Relaxed structures: Pa-3 PtAs2(100) on Pnma LaAsTe(101)

3 cells of PtAs2(100) on 2 of LaAsTe(101), with [011] along [010]; the film is strained by +2.4% and −1.3% in the plane and +0.0% along its normal. The learned potential PET-MAD placed the film on the substrate, for up to three pairs of terminations. DFT then relaxed up to 6 Å on each side of the interface, with the rest of the substrate held and the rest of the film rigid, and the same atoms of each slab alone.

The interface (128 As, 32 La, 48 Pt and 32 Te atoms), relaxed in r2SCAN+rVV10:
240
Lattice="-8.3667 0 0 -4.1834 -13.0274 0 0 0 64" pbc="T T F"
Te -9.426 -11.731 7.758
Te -5.242 -11.731 7.758
La -7.335 -9.368 8.283
La -3.152 -9.368 8.283
Te -7.312 -6.29 8.997
Te -3.128 -6.29 8.997
As -5.241 -2.706 9.819
As -1.058 -2.706 9.819
La -7.327 -0.194 9.858
La -3.143 -0.194 9.858
As -9.431 -8.588 10.384
As -5.248 -8.588 10.384
As -11.512 -10.084 11.068
As -7.329 -10.084 11.068
La -9.408 -5.398 11.296
La -5.225 -5.398 11.296
As -7.33 -2.834 11.347
As -3.146 -2.834 11.347
Te -9.415 -12.522 12.224
Te -5.231 -12.522 12.224
La -9.413 -9.336 13.357
La -5.229 -9.336 13.357
Te -7.321 -6.86 13.415
Te -3.138 -6.86 13.415
Te -9.413 -3.492 14.148
Te -5.229 -3.492 14.148
La -7.321 -1.016 14.205
La -3.138 -1.016 14.205
Te -11.504 -10.89 15.308
Te -7.321 -10.89 15.308
As -9.413 -7.465 16.125
As -5.229 -7.465 16.125
La -7.321 -4.961 16.163
La -3.138 -4.961 16.163
As -5.229 -0.316 16.609
As -1.046 -0.316 16.609
As -7.321 -1.797 17.235
As -3.138 -1.797 17.235
La -9.413 -10.179 17.681
La -5.229 -10.179 17.681
As -7.321 -7.676 17.719
As -3.138 -7.676 17.719
Te -9.413 -4.25 18.536
Te -5.229 -4.25 18.536
La -5.229 -1.097 19.639
La -1.046 -1.097 19.639
Te -11.504 -11.648 19.696
Te -7.321 -11.648 19.696
Te -9.413 -8.281 20.429
Te -5.229 -8.281 20.429
La -7.321 -5.804 20.486
La -3.138 -5.804 20.486
Te -7.321 -2.651 21.589
Te -3.138 -2.651 21.589
As -9.413 -12.253 22.406
As -5.229 -12.253 22.406
La -7.321 -9.75 22.444
La -3.138 -9.75 22.444
As -9.413 -5.104 22.89
As -5.229 -5.104 22.89
As -7.321 -6.586 23.516
As -3.138 -6.586 23.516
As -11.504 -12.464 24
As -7.321 -12.464 24
La -5.229 -1.94 23.962
La -1.046 -1.94 23.962
Te -9.413 -9.039 24.817
Te -5.229 -9.039 24.817
La -9.413 -5.885 25.92
La -5.229 -5.885 25.92
Te -7.321 -3.409 25.977
Te -3.138 -3.409 25.977
Te -5.229 -0.042 26.71
Te -1.046 -0.042 26.71
La -11.504 -10.593 26.767
La -7.321 -10.593 26.767
Te -7.328 -7.423 27.87
Te -3.124 -7.429 27.883
As -9.433 -3.942 28.711
As -5.222 -3.946 28.706
As -9.419 -9.791 29.028
La -7.323 -1.43 28.958
La -3.148 -1.395 29.036
As -5.234 -9.823 29.087
As -11.56 -11.319 29.669
As -7.288 -11.279 29.658
La -5.23 -6.61 30.145
La -9.397 -6.576 30.172
As -7.319 -4.138 30.328
As -3.136 -4.134 30.335
Te -5.317 -1.033 31.511
Te -0.995 -0.934 31.55
La -9.409 -10.828 31.835
Te -3.124 -8.309 31.843
Te -7.3 -8.275 31.929
La -5.257 -10.866 32.012
As -2.87 -2.645 33.818
As -8.148 -3.701 33.885
As -7.992 -12.262 34.056
As -11.279 -11.264 34.124
As -7.08 -6.893 34.202
As -3.957 -7.972 34.298
Pt -0.769 -1.56 34.672
Pt -4.86 -1.444 34.661
Pt -9.14 -5.776 34.813
Pt -4.965 -5.802 34.782
Pt -9.164 -10.173 34.887
Pt -4.96 -10.142 34.885
As -6.066 -3.626 35.209
As -2.863 -4.586 35.288
As -7.009 -0.339 35.318
As -5.998 -12.358 35.358
As -7.056 -9.024 35.417
As -10.173 -7.983 35.373
As -9.065 -2.509 36.935
As -3.901 -1.524 36.931
As -8.059 -5.839 37.046
As -9.059 -11.257 37.077
As -3.851 -10.205 37.11
As -4.875 -6.867 37.064
Pt -6.968 -3.665 37.645
Pt -2.802 -3.674 37.65
Pt -11.152 -12.401 37.706
Pt -6.966 -12.391 37.694
Pt -6.987 -8.033 37.723
Pt -2.781 -8.025 37.731
As -5.877 -10.213 38.404
As -9.071 -9.217 38.404
As -10.066 -5.835 38.377
As -4.89 -4.837 38.378
As -5.863 -1.524 38.352
As -0.701 -0.537 38.364
As -7.956 -12.367 39.988
As -11.167 -11.38 39.987
As -3.773 -8.025 39.988
As -6.984 -7.038 39.987
As -7.956 -3.682 39.988
As -2.801 -2.696 39.987
Pt -9.067 -10.201 40.687
Pt -4.886 -10.204 40.687
Pt -9.07 -5.861 40.687
Pt -4.884 -5.858 40.687
Pt -4.886 -1.519 40.687
Pt -0.7 -1.516 40.687
As -6.004 -12.379 41.381
As -6.97 -9.023 41.386
As -10.187 -8.037 41.381
As -2.787 -4.681 41.386
As -6.004 -3.694 41.381
As -6.97 -0.338 41.386
As -9.063 -11.196 42.984
As -3.907 -10.207 42.988
As -4.879 -6.854 42.984
As -8.091 -5.865 42.988
As -9.063 -2.511 42.984
As -3.907 -1.522 42.988
Pt -11.162 -12.374 43.684
Pt -6.976 -12.373 43.684
Pt -6.979 -8.032 43.684
Pt -2.793 -8.031 43.684
Pt -6.976 -3.688 43.684
Pt -2.795 -3.689 43.684
As -5.86 -10.196 44.381
As -9.077 -9.211 44.383
As -10.043 -5.854 44.381
As -4.893 -4.869 44.383
As -5.86 -1.511 44.381
As -0.71 -0.526 44.383
As -7.956 -12.367 45.984
As -11.167 -11.38 45.983
As -3.773 -8.025 45.984
As -6.984 -7.038 45.983
As -7.956 -3.682 45.984
As -2.801 -2.696 45.983
Pt -9.067 -10.201 46.683
Pt -4.886 -10.204 46.683
Pt -9.07 -5.861 46.683
Pt -4.884 -5.858 46.683
Pt -4.886 -1.519 46.683
Pt -0.7 -1.516 46.683
As -6.004 -12.379 47.377
As -6.97 -9.023 47.382
As -10.187 -8.037 47.377
As -2.787 -4.681 47.382
As -6.004 -3.694 47.377
As -6.97 -0.338 47.382
As -9.063 -11.196 48.98
As -3.907 -10.207 48.984
As -4.879 -6.854 48.98
As -8.091 -5.865 48.984
As -9.063 -2.511 48.98
As -3.907 -1.522 48.984
Pt -11.162 -12.374 49.68
Pt -6.976 -12.373 49.68
Pt -6.979 -8.032 49.68
Pt -2.793 -8.031 49.68
Pt -6.976 -3.688 49.68
Pt -2.795 -3.689 49.68
As -5.86 -10.196 50.377
As -9.077 -9.211 50.379
As -10.043 -5.854 50.377
As -4.893 -4.869 50.379
As -5.86 -1.511 50.377
As -0.71 -0.526 50.379
As -7.979 -12.376 51.988
As -11.156 -11.363 51.982
As -3.796 -8.034 51.988
As -6.973 -7.021 51.982
As -7.979 -3.691 51.988
As -2.789 -2.678 51.982
Pt -9.066 -10.211 52.673
Pt -4.867 -10.201 52.677
Pt -9.051 -5.858 52.677
Pt -4.882 -5.868 52.673
Pt -4.867 -1.516 52.677
Pt -0.699 -1.526 52.673
As -5.972 -12.371 53.31
As -6.97 -9.038 53.316
As -10.156 -8.029 53.31
As -2.787 -4.695 53.316
As -5.972 -3.686 53.31
As -6.97 -0.353 53.316
As -9.098 -11.18 55.07
As -3.912 -10.176 55.089
As -4.914 -6.838 55.07
As -8.096 -5.834 55.089
As -9.098 -2.495 55.07
As -3.912 -1.491 55.089
Pt -11.217 -12.406 55.524
Pt -6.95 -12.316 55.523
Pt -7.033 -8.064 55.524
Pt -2.766 -7.974 55.523
Pt -2.85 -3.721 55.524
Pt -6.95 -3.631 55.523
As -6.023 -10.168 56.289
As -9.112 -9.069 56.307
As -10.206 -5.826 56.289
As -4.929 -4.726 56.307
As -6.023 -1.483 56.289
As -0.746 -0.384 56.307

The strained slab of Pa-3 PtAs2(100) alone (96 As and 48 Pt atoms), relaxed in r2SCAN+rVV10:
144
Lattice="-8.3667 0 0 -4.1834 -13.0274 0 0 0 35.84" pbc="T T F"
As -8.262 -12.204 6.823
As -11.347 -11.087 6.797
As -4.078 -7.862 6.823
As -7.164 -6.745 6.797
As -8.262 -3.519 6.823
As -2.98 -2.402 6.797
Pt -9.248 -10.098 7.621
Pt -4.999 -10.022 7.623
Pt -5.065 -5.755 7.621
Pt -9.182 -5.68 7.623
Pt -0.881 -1.413 7.621
Pt -4.999 -1.337 7.623
As -6.135 -12.223 8.034
As -10.319 -7.881 8.034
As -6.135 -3.539 8.034
As -7.126 -8.869 8.052
As -2.943 -4.527 8.052
As -7.126 -0.185 8.052
As -9.069 -11.191 9.755
As -3.892 -10.175 9.756
As -4.886 -6.849 9.755
As -8.076 -5.833 9.756
As -9.069 -2.506 9.755
As -3.892 -1.491 9.756
Pt -11.188 -12.346 10.421
Pt -6.981 -12.333 10.418
Pt -7.005 -8.004 10.421
Pt -2.797 -7.991 10.418
Pt -2.821 -3.661 10.421
Pt -6.981 -3.648 10.418
As -5.896 -10.172 11.111
As -9.085 -9.175 11.118
As -10.08 -5.83 11.111
As -4.901 -4.833 11.118
As -5.896 -1.488 11.111
As -0.718 -0.49 11.118
As -7.975 -12.343 12.725
As -11.186 -11.356 12.724
As -3.792 -8 12.725
As -7.003 -7.014 12.724
As -7.975 -3.658 12.725
As -2.819 -2.671 12.724
Pt -9.086 -10.177 13.424
Pt -4.905 -10.179 13.424
Pt -9.088 -5.837 13.424
Pt -4.902 -5.834 13.424
Pt -4.905 -1.494 13.424
Pt -0.719 -1.492 13.424
As -6.023 -12.355 14.117
As -6.988 -8.999 14.123
As -10.206 -8.013 14.117
As -2.805 -4.657 14.123
As -6.023 -3.67 14.117
As -6.988 -0.314 14.123
As -9.081 -11.172 15.721
As -3.926 -10.183 15.725
As -4.898 -6.83 15.721
As -8.109 -5.841 15.725
As -9.081 -2.487 15.721
As -3.926 -1.498 15.725
Pt -11.181 -12.35 16.421
Pt -6.995 -12.349 16.421
Pt -6.997 -8.008 16.421
Pt -2.812 -8.007 16.421
Pt -6.995 -3.664 16.421
Pt -2.814 -3.665 16.421
As -5.878 -10.172 17.118
As -9.095 -9.187 17.12
As -10.062 -5.829 17.118
As -4.912 -4.845 17.12
As -5.878 -1.487 17.118
As -0.729 -0.502 17.12
As -7.975 -12.343 18.721
As -11.186 -11.356 18.72
As -3.792 -8 18.721
As -7.003 -7.014 18.72
As -7.975 -3.658 18.721
As -2.819 -2.671 18.72
Pt -9.086 -10.177 19.42
Pt -4.905 -10.179 19.42
Pt -9.088 -5.837 19.42
Pt -4.902 -5.834 19.42
Pt -4.905 -1.494 19.42
Pt -0.719 -1.492 19.42
As -6.023 -12.355 20.113
As -6.988 -8.999 20.119
As -10.206 -8.013 20.113
As -2.805 -4.657 20.119
As -6.023 -3.67 20.113
As -6.988 -0.314 20.119
As -9.081 -11.172 21.717
As -3.926 -10.183 21.721
As -4.898 -6.83 21.717
As -8.109 -5.841 21.721
As -9.081 -2.487 21.717
As -3.926 -1.498 21.721
Pt -11.181 -12.35 22.417
Pt -6.995 -12.349 22.417
Pt -6.997 -8.008 22.417
Pt -2.812 -8.007 22.417
Pt -6.995 -3.664 22.417
Pt -2.814 -3.665 22.417
As -5.878 -10.172 23.114
As -9.095 -9.187 23.116
As -10.062 -5.829 23.114
As -4.912 -4.845 23.116
As -5.878 -1.487 23.114
As -0.729 -0.502 23.116
As -7.998 -12.352 24.724
As -11.175 -11.339 24.719
As -3.814 -8.009 24.724
As -6.991 -6.997 24.719
As -7.998 -3.667 24.724
As -2.808 -2.654 24.719
Pt -9.084 -10.187 25.41
Pt -4.886 -10.177 25.414
Pt -9.07 -5.834 25.414
Pt -4.901 -5.844 25.41
Pt -4.886 -1.492 25.414
Pt -0.718 -1.502 25.41
As -5.991 -12.347 26.047
As -10.174 -8.005 26.047
As -5.991 -3.662 26.047
As -6.989 -9.014 26.053
As -2.805 -4.671 26.053
As -6.989 -0.329 26.053
As -9.116 -11.156 27.807
As -3.931 -10.152 27.826
As -4.933 -6.814 27.807
As -8.114 -5.81 27.826
As -9.116 -2.471 27.807
As -3.931 -1.467 27.826
Pt -11.235 -12.382 28.261
Pt -6.968 -12.292 28.26
Pt -7.052 -8.04 28.261
Pt -2.785 -7.95 28.26
Pt -2.869 -3.697 28.261
Pt -6.968 -3.607 28.26
As -6.042 -10.144 29.026
As -9.131 -9.045 29.044
As -10.225 -5.802 29.026
As -4.947 -4.702 29.044
As -6.042 -1.459 29.026
As -0.764 -0.36 29.044
